Relaxed structures from a DFT study of Ta on Ti's site at the coherent twin boundary through the cations on (111) in TiN (Fm-3m)

They can include metastable forms and reference structures, such as a clean host or a free molecule. Learned potentials proposed many of the starting structures, and made any amorphous part.

A guest at one site (N126TaTi125), relaxed in r2SCAN:
252
Lattice="8.9782 0 0 -4.4891 7.7754 0 0 0 34.3876" pbc="T T T"
Ti 1.496 0.864 1.146
Ti 4.489 0.864 1.144
Ti 7.482 0.864 1.144
Ti 0 3.456 1.144
Ti 2.993 3.456 1.144
Ti 5.985 3.456 1.146
Ti -1.496 6.047 1.144
Ti 1.496 6.048 1.145
Ti 4.489 6.047 1.144
N -0.001 1.728 2.36
N 2.994 1.728 2.36
N 5.985 1.728 2.36
N -1.496 4.32 2.36
N 1.496 4.321 2.362
N 4.489 4.32 2.36
N -2.993 6.911 2.36
N 0.002 6.911 2.362
N 2.991 6.911 2.362
Ti 0.001 0 3.573
Ti 2.992 0 3.573
Ti 5.985 0.004 3.581
Ti -1.496 2.592 3.574
Ti 1.496 2.591 3.573
Ti 4.489 2.592 3.574
Ti -2.993 5.184 3.574
Ti -0.003 5.182 3.581
Ti 2.996 5.182 3.581
N 1.496 0.864 4.809
N 4.492 0.863 4.812
N 7.479 0.863 4.812
N 0 3.459 4.812
N 2.993 3.459 4.812
N 5.985 3.456 4.814
N -1.494 6.046 4.812
N 1.496 6.048 4.821
N 4.486 6.046 4.812
Ti -0.015 1.736 6.003
Ti 3.007 1.736 6.003
Ti 5.985 1.728 6.038
Ti -1.496 4.32 6.038
Ti 1.496 4.319 6.038
Ti 4.489 4.32 6.038
Ti -2.993 6.895 6.003
Ti 0 6.912 6.038
Ti 2.993 6.912 6.038
N 0.003 0.002 7.221
N 2.99 0.002 7.221
N 5.985 0.002 7.227
N 1.496 2.588 7.221
N 4.491 2.593 7.224
N 7.48 2.593 7.224
N -0.001 5.183 7.227
N 2.994 5.183 7.227
N 5.985 5.181 7.224
Ta 1.496 0.864 8.524
Ti 4.493 0.875 8.524
Ti 7.478 0.875 8.524
Ti -0.012 3.454 8.524
Ti 3.004 3.454 8.524
Ti 5.985 3.456 8.524
Ti -1.504 6.038 8.524
Ti 1.496 6.048 8.524
Ti 4.497 6.038 8.524
N 0.003 0.002 9.828
N 2.99 0.002 9.828
N 5.985 0.002 9.821
N 1.496 2.588 9.828
N 4.491 2.593 9.824
N 7.48 2.593 9.824
N -0.001 5.183 9.821
N 2.994 5.183 9.821
N 5.985 5.181 9.824
Ti -0.015 1.736 11.045
Ti 3.007 1.736 11.045
Ti 5.985 1.728 11.011
Ti -1.496 4.32 11.011
Ti 1.496 4.319 11.01
Ti 4.489 4.32 11.011
Ti -2.993 6.895 11.045
Ti 0 6.912 11.01
Ti 2.993 6.912 11.01
N 1.496 0.864 12.239
N 4.492 0.863 12.237
N 7.479 0.863 12.237
N 0 3.459 12.237
N 2.993 3.459 12.237
N 5.985 3.456 12.234
N -1.494 6.046 12.237
N 1.496 6.048 12.228
N 4.486 6.046 12.237
Ti 0.001 0 13.475
Ti 2.992 0 13.475
Ti 5.985 0.004 13.468
Ti -1.496 2.592 13.475
Ti 1.496 2.591 13.475
Ti 4.489 2.592 13.475
Ti -2.993 5.184 13.475
Ti -0.003 5.182 13.468
Ti 2.996 5.182 13.468
N -0.001 1.728 14.689
N 2.994 1.728 14.689
N 5.985 1.728 14.688
N -1.496 4.32 14.688
N 1.496 4.321 14.686
N 4.489 4.32 14.688
N -2.993 6.911 14.689
N 0.002 6.911 14.686
N 2.991 6.911 14.686
Ti 1.496 0.864 15.903
Ti 4.489 0.864 15.904
Ti 7.482 0.864 15.904
Ti 0 3.456 15.904
Ti 2.993 3.456 15.904
Ti 5.985 3.456 15.903
Ti -1.496 6.047 15.904
Ti 1.496 6.048 15.903
Ti 4.489 6.047 15.904
N 0 0 17.127
N 2.993 0 17.127
N 5.985 0 17.127
N -1.497 2.592 17.127
N 1.496 2.592 17.127
N 4.489 2.592 17.127
N -2.993 5.183 17.127
N 0 5.184 17.127
N 2.993 5.184 17.127
Ti 0 1.728 18.351
Ti 2.993 1.728 18.351
Ti 5.985 1.728 18.351
Ti -1.496 4.32 18.351
Ti 1.496 4.32 18.35
Ti 4.489 4.32 18.351
Ti -2.993 6.911 18.351
Ti 0.001 6.911 18.35
Ti 2.992 6.911 18.35
N 1.496 0.864 19.567
N 4.489 0.864 19.567
N 7.482 0.864 19.567
N 0 3.456 19.567
N 2.993 3.456 19.567
N 5.985 3.456 19.567
N -1.496 6.048 19.567
N 1.496 6.048 19.567
N 4.489 6.048 19.567
Ti 0 0 20.781
Ti 2.993 0 20.781
Ti 5.985 0 20.78
Ti -1.496 2.592 20.781
Ti 1.496 2.592 20.781
Ti 4.489 2.592 20.781
Ti -2.993 5.183 20.781
Ti 0 5.183 20.78
Ti 2.993 5.183 20.78
N 0 1.728 22.017
N 2.993 1.728 22.017
N 5.985 1.728 22.017
N -1.496 4.32 22.017
N 1.496 4.32 22.017
N 4.489 4.32 22.017
N -2.993 6.911 22.017
N 0 6.911 22.017
N 2.993 6.911 22.017
Ti 1.496 0.864 23.236
Ti 4.489 0.864 23.237
Ti 7.482 0.864 23.237
Ti 0 3.456 23.237
Ti 2.993 3.456 23.237
Ti 5.985 3.456 23.237
Ti -1.497 6.048 23.237
Ti 1.496 6.048 23.237
Ti 4.489 6.048 23.237
N 0 0 24.425
N 2.993 0 24.425
N 5.985 0 24.425
N -1.496 2.592 24.425
N 1.496 2.592 24.425
N 4.489 2.592 24.425
N -2.993 5.184 24.425
N 0 5.184 24.425
N 2.993 5.184 24.425
Ti 0 1.728 25.718
Ti 2.993 1.728 25.718
Ti 5.985 1.728 25.718
Ti -1.496 4.32 25.718
Ti 1.496 4.32 25.718
Ti 4.489 4.32 25.718
Ti -2.993 6.911 25.718
Ti 0 6.911 25.718
Ti 2.993 6.911 25.718
N 0 0 27.011
N 2.993 0 27.011
N 5.985 0 27.011
N -1.496 2.592 27.011
N 1.496 2.592 27.011
N 4.489 2.592 27.011
N -2.993 5.184 27.011
N 0 5.184 27.011
N 2.993 5.184 27.011
Ti 1.496 0.864 28.2
Ti 4.489 0.864 28.199
Ti 7.482 0.864 28.199
Ti 0 3.456 28.199
Ti 2.993 3.456 28.199
Ti 5.985 3.456 28.199
Ti -1.497 6.048 28.199
Ti 1.496 6.048 28.199
Ti 4.489 6.048 28.199
N 0 1.728 29.419
N 2.993 1.728 29.419
N 5.985 1.728 29.419
N -1.496 4.32 29.419
N 1.496 4.32 29.419
N 4.489 4.32 29.419
N -2.993 6.911 29.419
N 0 6.911 29.419
N 2.993 6.911 29.419
Ti 0 0 30.655
Ti 2.993 0 30.655
Ti 5.985 0 30.656
Ti -1.496 2.592 30.655
Ti 1.496 2.592 30.655
Ti 4.489 2.592 30.655
Ti -2.993 5.183 30.655
Ti 0 5.183 30.656
Ti 2.993 5.183 30.656
N 1.496 0.864 31.869
N 4.489 0.864 31.869
N 7.482 0.864 31.869
N 0 3.456 31.869
N 2.993 3.456 31.869
N 5.985 3.456 31.869
N -1.496 6.048 31.869
N 1.496 6.048 31.869
N 4.489 6.048 31.869
Ti 0 1.728 33.085
Ti 2.993 1.728 33.085
Ti 5.985 1.728 33.085
Ti -1.496 4.32 33.085
Ti 1.496 4.32 33.086
Ti 4.489 4.32 33.085
Ti -2.993 6.911 33.085
Ti 0.001 6.911 33.086
Ti 2.992 6.911 33.086
N 0 0 34.309
N 2.993 0 34.309
N 5.985 0 34.31
N -1.497 2.592 34.309
N 1.496 2.592 34.309
N 4.489 2.592 34.309
N -2.993 5.183 34.309
N 0 5.184 34.31
N 2.993 5.184 34.31

A guest at one site (N126TaTi125), relaxed in r2SCAN:
252
Lattice="8.9782 0 0 -4.4891 7.7754 0 0 0 34.3876" pbc="T T T"
Ti 1.498 0.865 1.144
Ti 4.487 0.865 1.144
Ti 7.482 0.867 1.144
Ti 0 3.456 1.142
Ti 2.993 3.453 1.144
Ti 5.985 3.456 1.142
Ti -1.496 6.048 1.142
Ti 1.494 6.046 1.144
Ti 4.492 6.046 1.144
N -0.003 1.727 2.359
N 2.993 1.728 2.364
N 5.988 1.727 2.359
N -1.496 4.32 2.359
N 1.496 4.323 2.359
N 4.489 4.323 2.359
N -2.995 6.91 2.359
N 0.002 6.91 2.359
N 2.993 6.911 2.364
Ti 0.003 0.002 3.587
Ti 5.983 0.002 3.587
Ti -1.496 2.594 3.579
Ti 1.484 2.599 3.559
Ti 4.502 2.599 3.559
Ti -2.991 5.182 3.579
Ti -0.002 5.182 3.579
Ti 2.993 5.18 3.587
Ti -1.496 7.761 3.559
N 1.488 0.859 4.812
N 4.498 0.859 4.812
N 7.482 0.863 4.816
N 0.001 3.455 4.817
N 2.993 3.465 4.812
N 5.984 3.455 4.817
N -1.496 6.049 4.817
N 1.497 6.048 4.816
N 4.488 6.048 4.816
Ti -0.028 1.726 6.036
Ta 2.993 1.728 6.048
Ti 6.014 1.726 6.036
Ti -1.496 4.32 6.029
Ti 1.484 4.345 6.036
Ti 4.502 4.345 6.036
Ti -3.009 6.888 6.036
Ti 0.016 6.888 6.036
Ti 2.993 6.911 6.042
N 0 0 7.233
N 5.986 0 7.233
N -1.496 2.595 7.236
N 1.483 2.599 7.242
N 4.502 2.599 7.242
N -2.99 5.182 7.236
N -0.002 5.182 7.236
N 2.993 5.184 7.233
N -1.496 7.76 7.242
Ti 1.488 0.859 8.549
Ti 4.497 0.859 8.549
Ti 7.482 0.863 8.531
Ti 0.002 3.454 8.527
Ti 2.993 3.465 8.549
Ti 5.983 3.454 8.527
Ti 1.497 6.048 8.531
Ti 4.488 6.048 8.531
Ti -1.496 6.05 8.527
N -0.001 0 9.825
N 2.993 0.001 9.829
N 5.986 0 9.825
N -1.496 2.593 9.825
N 1.497 2.591 9.829
N 4.489 2.591 9.829
N -2.992 5.183 9.825
N -0.001 5.183 9.825
N 2.993 5.184 9.825
Ti -0.001 1.729 11.017
Ti 2.993 1.728 11.018
Ti 5.986 1.729 11.017
Ti -1.496 4.32 11.01
Ti 1.495 4.32 11.017
Ti 4.491 4.32 11.017
Ti -2.992 6.91 11.017
Ti -0.001 6.91 11.017
Ti 2.993 6.911 11.012
N 1.496 0.864 12.235
N 4.489 0.864 12.235
N 7.482 0.864 12.234
N -0.001 3.456 12.235
N 2.993 3.456 12.235
N 5.986 3.456 12.235
N -1.496 6.047 12.235
N 1.497 6.048 12.234
N 4.489 6.048 12.234
Ti 0 0 13.472
Ti 2.993 0 13.473
Ti 5.986 0 13.472
Ti -1.496 2.593 13.472
Ti 1.497 2.592 13.473
Ti 4.489 2.592 13.473
Ti -2.992 5.183 13.472
Ti -0.001 5.183 13.472
Ti 2.993 5.184 13.472
N 0 1.728 14.686
N 2.993 1.728 14.686
N 5.986 1.728 14.686
N -1.496 4.32 14.686
N 1.496 4.32 14.686
N 4.489 4.32 14.686
N -2.993 6.911 14.686
N 0 6.911 14.686
N 2.993 6.911 14.686
Ti 1.497 0.864 15.901
Ti 4.489 0.864 15.901
Ti 7.482 0.864 15.901
Ti 0 3.456 15.901
Ti 2.993 3.456 15.901
Ti 5.985 3.456 15.901
Ti -1.496 6.048 15.901
Ti 1.496 6.048 15.901
Ti 4.489 6.048 15.901
N 0 0 17.125
N 2.993 0 17.125
N 5.985 0 17.125
N -1.496 2.592 17.125
N 1.496 2.592 17.125
N 4.489 2.592 17.125
N -2.993 5.184 17.125
N 0 5.184 17.125
N 2.993 5.184 17.125
Ti 0 1.728 18.35
Ti 2.993 1.728 18.35
Ti 5.985 1.728 18.35
Ti -1.496 4.32 18.35
Ti 1.496 4.32 18.35
Ti 4.489 4.32 18.35
Ti -2.993 6.911 18.35
Ti 0 6.911 18.35
Ti 2.993 6.911 18.349
N 1.496 0.864 19.565
N 4.489 0.864 19.565
N 7.482 0.864 19.565
N 0 3.456 19.565
N 2.993 3.456 19.565
N 5.985 3.456 19.565
N -1.496 6.048 19.565
N 1.496 6.048 19.565
N 4.489 6.048 19.565
Ti 0 0 20.778
Ti 2.993 0 20.778
Ti 5.985 0 20.778
Ti -1.496 2.592 20.778
Ti 1.496 2.592 20.778
Ti 4.489 2.592 20.778
Ti -2.993 5.184 20.778
Ti 0 5.184 20.778
Ti 2.993 5.184 20.778
N 0 1.728 22.016
N 2.993 1.728 22.015
N 5.985 1.728 22.016
N -1.496 4.32 22.016
N 1.496 4.32 22.016
N 4.489 4.32 22.016
N -2.993 6.911 22.016
N 0 6.911 22.016
N 2.993 6.911 22.016
Ti 1.496 0.864 23.235
Ti 4.489 0.864 23.235
Ti 7.482 0.864 23.235
Ti 0 3.456 23.235
Ti 2.993 3.456 23.235
Ti 5.986 3.456 23.235
Ti -1.496 6.047 23.235
Ti 1.496 6.047 23.235
Ti 4.489 6.047 23.235
N 0 0 24.423
N 2.993 0 24.423
N 5.985 0 24.423
N -1.496 2.592 24.423
N 1.496 2.592 24.423
N 4.489 2.592 24.423
N -2.993 5.184 24.423
N 0 5.184 24.423
N 2.993 5.184 24.423
Ti 0 1.728 25.716
Ti 2.993 1.728 25.716
Ti 5.986 1.728 25.716
Ti -1.496 4.32 25.716
Ti 1.496 4.32 25.716
Ti 4.489 4.32 25.716
Ti -2.993 6.911 25.716
Ti 0 6.911 25.716
Ti 2.993 6.911 25.716
N 0 0 27.01
N 2.993 0 27.01
N 5.986 0 27.01
N -1.496 2.592 27.009
N 1.496 2.592 27.01
N 4.489 2.592 27.01
N -2.993 5.184 27.009
N 0 5.184 27.009
N 2.993 5.184 27.01
Ti 1.497 0.864 28.198
Ti 4.489 0.864 28.198
Ti 7.482 0.864 28.198
Ti -0.001 3.456 28.199
Ti 2.993 3.455 28.198
Ti 5.986 3.456 28.199
Ti -1.496 6.047 28.199
Ti 1.496 6.047 28.198
Ti 4.49 6.047 28.198
N 0 1.727 29.417
N 2.993 1.728 29.418
N 5.985 1.727 29.417
N -1.496 4.32 29.417
N 1.497 4.32 29.417
N 4.489 4.32 29.417
N -2.993 6.912 29.417
N 0 6.912 29.417
N 2.993 6.911 29.417
Ti -0.001 0 30.655
Ti 2.993 -0.001 30.653
Ti 5.986 0 30.655
Ti -1.496 2.592 30.653
Ti 1.496 2.592 30.653
Ti 4.49 2.592 30.653
Ti -2.992 5.183 30.653
Ti -0.001 5.183 30.653
Ti 2.993 5.184 30.655
N 1.497 0.864 31.868
N 4.489 0.864 31.868
N 7.482 0.864 31.868
N 0 3.456 31.869
N 2.993 3.455 31.868
N 5.985 3.456 31.869
N -1.496 6.048 31.869
N 1.496 6.047 31.868
N 4.489 6.047 31.868
Ti -0.001 1.726 33.084
Ti 2.993 1.728 33.085
Ti 5.986 1.726 33.084
Ti -1.496 4.32 33.085
Ti 1.497 4.321 33.084
Ti 4.488 4.321 33.084
Ti -2.994 6.912 33.084
Ti 0.002 6.912 33.084
Ti 2.993 6.911 33.084
N 5.986 0 34.309
N 8.977 0 34.309
N -1.496 2.592 34.307
N 1.496 2.592 34.307
N 4.49 2.592 34.307
N -2.992 5.183 34.307
N -0.001 5.183 34.307
N 2.993 5.185 34.309
N -1.496 7.775 34.307

A guest at one site (N126TaTi125), relaxed in r2SCAN:
252
Lattice="8.9782 0 0 -4.4891 7.7754 0 0 0 34.3876" pbc="T T T"
Ti 1.507 0.87 1.127
Ti 4.489 0.866 1.147
Ti 7.471 0.87 1.127
Ti 2.995 3.454 1.147
Ti 5.983 3.454 1.147
Ti 4.489 6.035 1.127
Ti 0 3.452 1.151
Ti -1.5 6.049 1.151
Ti 1.5 6.049 1.151
N 0 1.743 2.355
N 2.992 1.727 2.366
N 5.987 1.727 2.366
N -1.495 4.32 2.363
N 1.495 4.32 2.363
N 4.489 4.321 2.366
N -2.979 6.904 2.355
N 0 6.91 2.363
N 2.979 6.904 2.355
Ta 0 0 3.584
Ti 3.014 0 3.585
Ti 5.964 0 3.585
Ti -1.507 2.61 3.585
Ti 1.507 2.61 3.585
Ti 4.489 2.592 3.58
Ti -2.982 5.165 3.585
Ti 0 5.184 3.588
Ti 2.982 5.165 3.585
N 1.507 0.87 4.835
N 4.489 0.865 4.825
N 7.472 0.87 4.835
N 0 3.453 4.825
N 2.993 3.455 4.825
N 5.985 3.455 4.825
N -1.499 6.049 4.825
N 1.499 6.049 4.825
N 4.489 6.036 4.835
Ti 2.992 1.727 6.038
Ti 5.986 1.727 6.038
Ti -1.494 4.321 6.043
Ti 1.494 4.321 6.043
Ti 4.489 4.321 6.038
Ti 0 6.909 6.043
Ti 0 1.743 6.069
Ti -2.98 6.904 6.069
Ti 2.98 6.904 6.069
N 0 0 7.236
N 2.996 0 7.24
N 5.982 0 7.24
N -1.498 2.594 7.24
N 1.498 2.594 7.24
N 4.489 2.592 7.233
N -2.992 5.181 7.24
N 0 5.184 7.238
N 2.992 5.181 7.24
Ti 1.496 0.864 8.533
Ti 4.489 0.864 8.531
Ti 7.482 0.864 8.533
Ti 0 3.457 8.534
Ti 2.992 3.456 8.531
Ti 5.986 3.456 8.531
Ti -1.495 6.047 8.534
Ti 1.495 6.047 8.534
Ti 4.489 6.047 8.533
N 0 0 9.826
N 2.993 -0.001 9.826
N 5.985 -0.001 9.826
N -1.496 2.592 9.826
N 1.496 2.592 9.826
N 4.489 2.592 9.823
N -2.992 5.184 9.826
N 0 5.184 9.826
N 2.992 5.184 9.826
Ti 0 1.728 11.014
Ti 2.993 1.728 11.012
Ti 5.985 1.728 11.012
Ti -1.496 4.32 11.014
Ti 1.496 4.32 11.014
Ti 4.489 4.319 11.012
Ti -2.993 6.911 11.014
Ti 0 6.911 11.014
Ti 2.993 6.911 11.014
N 1.496 0.864 12.233
N 4.489 0.864 12.233
N 7.482 0.864 12.233
N 0 3.456 12.233
N 2.993 3.456 12.233
N 5.985 3.456 12.233
N -1.496 6.048 12.233
N 1.496 6.048 12.233
N 4.489 6.048 12.233
Ti 0 0 13.471
Ti 2.993 0 13.471
Ti 5.986 0 13.471
Ti -1.496 2.592 13.471
Ti 1.496 2.592 13.471
Ti 4.489 2.592 13.47
Ti -2.993 5.184 13.471
Ti 0 5.184 13.471
Ti 2.993 5.184 13.471
N 0 1.728 14.684
N 2.993 1.728 14.684
N 5.985 1.728 14.684
N -1.496 4.32 14.684
N 1.496 4.32 14.684
N 4.489 4.32 14.684
N -2.993 6.911 14.684
N 0 6.911 14.684
N 2.993 6.911 14.684
Ti 1.496 0.864 15.899
Ti 4.489 0.864 15.899
Ti 7.482 0.864 15.899
Ti 0 3.456 15.899
Ti 2.993 3.456 15.899
Ti 5.985 3.456 15.899
Ti -1.496 6.048 15.899
Ti 1.496 6.048 15.899
Ti 4.489 6.048 15.899
N 0 0 17.123
N 2.993 0 17.123
N 5.985 0 17.123
N -1.496 2.592 17.123
N 1.496 2.592 17.123
N 4.489 2.592 17.123
N -2.993 5.184 17.123
N 0 5.184 17.123
N 2.993 5.184 17.123
Ti 0 1.728 18.348
Ti 2.993 1.728 18.348
Ti 5.985 1.728 18.348
Ti -1.496 4.32 18.348
Ti 1.496 4.32 18.348
Ti 4.489 4.32 18.348
Ti -2.993 6.911 18.348
Ti 0 6.911 18.348
Ti 2.993 6.911 18.348
N 1.496 0.864 19.563
N 4.489 0.864 19.563
N 7.482 0.864 19.563
N 0 3.456 19.563
N 2.993 3.456 19.563
N 5.985 3.456 19.563
N -1.496 6.048 19.563
N 1.496 6.048 19.563
N 4.489 6.048 19.563
Ti 0 0 20.776
Ti 2.993 0 20.776
Ti 5.985 0 20.776
Ti -1.496 2.592 20.776
Ti 1.496 2.592 20.776
Ti 4.489 2.592 20.776
Ti -2.993 5.184 20.776
Ti 0 5.184 20.776
Ti 2.993 5.184 20.776
N 0 1.728 22.014
N 2.993 1.728 22.014
N 5.985 1.728 22.014
N -1.496 4.32 22.014
N 1.496 4.32 22.014
N 4.489 4.32 22.014
N -2.993 6.911 22.014
N 0 6.911 22.014
N 2.993 6.911 22.014
Ti 1.496 0.864 23.234
Ti 4.489 0.864 23.233
Ti 7.482 0.864 23.234
Ti 0 3.456 23.234
Ti 2.993 3.456 23.233
Ti 5.985 3.456 23.233
Ti -1.496 6.047 23.234
Ti 1.496 6.047 23.234
Ti 4.489 6.047 23.234
N 0 0 24.421
N 2.993 0 24.421
N 5.986 0 24.421
N -1.496 2.592 24.421
N 1.496 2.592 24.421
N 4.489 2.592 24.421
N -2.993 5.184 24.421
N 0 5.184 24.421
N 2.993 5.184 24.421
Ti 0 1.728 25.715
Ti 2.993 1.728 25.714
Ti 5.985 1.728 25.714
Ti -1.496 4.32 25.714
Ti 1.496 4.32 25.714
Ti 4.489 4.32 25.714
Ti -2.993 6.911 25.715
Ti 0 6.911 25.714
Ti 2.993 6.911 25.715
N 0 0 27.008
N 2.993 0 27.008
N 5.985 0 27.008
N -1.496 2.592 27.008
N 1.496 2.592 27.008
N 4.489 2.592 27.008
N -2.993 5.184 27.008
N 0 5.184 27.008
N 2.993 5.184 27.008
Ti 1.497 0.864 28.196
Ti 4.489 0.864 28.196
Ti 7.482 0.864 28.196
Ti 0 3.456 28.198
Ti 2.993 3.456 28.196
Ti 5.986 3.456 28.196
Ti -1.496 6.047 28.198
Ti 1.496 6.047 28.198
Ti 4.489 6.047 28.196
N 0 1.727 29.416
N 2.992 1.728 29.416
N 5.986 1.728 29.416
N -1.496 4.32 29.416
N 1.496 4.32 29.416
N 4.489 4.32 29.416
N -2.993 6.912 29.416
N 0 6.912 29.416
N 2.993 6.912 29.416
Ti 0 0 30.653
Ti -1.496 2.593 30.652
Ti 1.496 2.593 30.652
Ti 4.489 2.592 30.651
Ti -2.991 5.183 30.652
Ti 0 5.184 30.651
Ti 2.991 5.183 30.652
Ti -1.495 7.774 30.652
Ti 1.495 7.774 30.652
N 1.497 0.864 31.866
N 4.489 0.865 31.866
N 7.481 0.864 31.866
N 0 3.456 31.867
N 2.994 3.455 31.866
N 5.985 3.455 31.866
N -1.496 6.047 31.867
N 1.496 6.047 31.867
N 4.489 6.047 31.866
Ti 0 1.725 33.084
Ti 2.993 1.728 33.082
Ti 5.985 1.728 33.082
Ti -1.497 4.319 33.084
Ti 1.497 4.319 33.084
Ti 4.489 4.319 33.082
Ti -2.995 6.913 33.084
Ti 0 6.913 33.084
Ti 2.995 6.913 33.084
N 0 0 34.309
N 2.996 0 34.305
N 5.983 0 34.305
N -1.498 2.594 34.305
N 1.498 2.594 34.305
N 4.489 2.592 34.308
N -2.991 5.181 34.305
N 0 5.184 34.312
N 2.991 5.181 34.305
